Relaxed structures: Hg0.6875Cd0.3125Se/Hg0.5625Mg0.4375Se on ZnTe(001)

Each layer is strained to the substrate's lattice, and an alloy is one quasirandom cell.

Bulk Hg0.6875Cd0.3125Se, strained in its (001) plane (5 Cd, 11 Hg and 16 Se atoms), relaxed in r2SCAN+rVV10:
32
Lattice="8.6083 0 0 0 8.6083 0 0 0 12.4795" pbc="T T T"
Hg -0.001 4.308 0.768
Hg 4.306 4.309 0.767
Cd 4.303 8.605 0.773
Hg 8.606 8.606 0.77
Se 2.161 0 2.325
Se 6.444 0 2.328
Se 2.152 4.304 2.332
Se 6.457 4.305 2.336
Hg 2.155 2.15 3.9
Hg 6.452 2.15 3.901
Hg 2.155 6.458 3.898
Hg 6.452 6.459 3.9
Se 0 2.152 5.465
Se 4.304 2.161 5.477
Se 4.304 6.444 5.474
Se -0.001 6.457 5.461
Cd 4.308 4.303 7.028
Hg 8.605 4.306 7.033
Hg 4.308 8.606 7.03
Hg 8.605 8.607 7.03
Se 6.457 0 8.607
Se 2.167 4.317 8.582
Se 6.44 4.305 8.595
Se 2.152 8.595 8.593
Hg 2.159 2.154 10.14
Cd 6.453 2.157 10.135
Cd 2.157 6.452 10.144
Cd 6.451 6.452 10.14
Se 4.321 2.139 11.7
Se 8.598 2.154 11.683
Se -0.001 6.456 11.671
Se 4.304 6.473 11.687

A superlattice of the two layers (6 Cd, 31 Hg, 11 Mg and 48 Se atoms), relaxed in r2SCAN:
96
Lattice="8.6083 0 0 0 8.6083 0 0 0 36.7649" pbc="T T T"
Hg 4.31 4.324 0.763
Hg 8.606 4.321 0.76
Cd 4.304 8.6 0.772
Hg 8.601 8.605 0.754
Se 2.152 4.303 2.326
Se 6.46 4.309 2.345
Se 2.154 8.604 2.31
Se 6.447 8.599 2.326
Hg 2.152 2.146 3.894
Hg 6.452 2.146 3.898
Hg 2.153 6.457 3.897
Hg 6.453 6.458 3.908
Se 8.607 2.148 5.466
Se 4.301 2.155 5.475
Se 4.3 6.444 5.478
Se 0.002 6.458 5.467
Cd 4.305 4.299 7.028
Hg 8.604 4.303 7.037
Hg 4.306 8.604 7.037
Hg 8.605 8.607 7.038
Se 2.166 4.316 8.588
Se 6.437 4.305 8.599
Se 2.151 8.592 8.604
Se 6.456 8.607 8.615
Hg 2.158 2.154 10.149
Cd 6.454 2.158 10.142
Cd 2.154 6.448 10.158
Cd 6.45 6.45 10.151
Se 4.32 2.138 11.707
Se 8.597 2.151 11.695
Se 4.302 6.472 11.699
Se 8.606 6.457 11.687
Hg 4.304 4.305 13.258
Hg 8.607 4.305 13.264
Cd 4.298 8.607 13.265
Hg 8.604 8.607 13.273
Se 2.164 0.005 14.828
Se 6.435 0.008 14.825
Se 2.152 4.297 14.83
Se 6.454 4.297 14.83
Hg 2.161 2.15 16.418
Hg 6.441 2.15 16.417
Hg 2.165 6.456 16.392
Hg 6.438 6.459 16.384
Se 8.6 6.477 17.933
Se 4.302 2.181 18.013
Se 8.603 2.153 17.969
Se 4.307 6.397 17.986
Hg 8.604 0 19.532
Mg 4.307 4.295 19.476
Hg 8.572 4.335 19.516
Hg 4.32 8.575 19.52
Se 6.362 4.3 21.018
Se 2.215 4.395 20.958
Se 2.156 8.572 21.089
Se 6.458 8.597 21.127
Hg 2.178 2.22 22.518
Mg 6.468 2.174 22.46
Mg 2.144 6.439 22.516
Mg 6.444 6.418 22.485
Se 8.593 6.35 23.899
Se 4.303 6.355 23.907
Se 4.408 2.223 23.991
Se 8.538 2.227 23.975
Hg 4.346 8.57 25.404
Hg 8.587 8.572 25.402
Mg 4.322 4.313 25.474
Mg 8.594 4.312 25.475
Se 2.155 4.301 26.842
Se 6.457 4.399 26.905
Se 2.162 8.605 26.939
Se 6.462 8.558 27.028
Hg 6.447 2.212 28.45
Hg 2.167 2.177 28.468
Hg 2.173 6.43 28.478
Mg 6.44 6.435 28.463
Se 8.544 6.454 29.93
Se 8.606 2.172 30.014
Se 4.38 6.367 29.986
Se 4.308 2.201 30.057
Mg 4.306 4.31 31.523
Hg 4.331 8.564 31.51
Hg 8.596 8.589 31.524
Hg 8.566 4.345 31.565
Se 2.211 4.399 33
Se 6.356 4.314 33.079
Se 2.159 8.542 33.058
Se 6.459 8.596 33.135
Hg 2.186 2.186 34.499
Mg 6.462 2.168 34.479
Mg 2.146 6.449 34.544
Mg 6.433 6.442 34.527
Se 4.293 6.48 35.949
Se 8.593 6.453 35.919
Se 4.391 2.138 35.999
Se 8.561 2.161 35.959
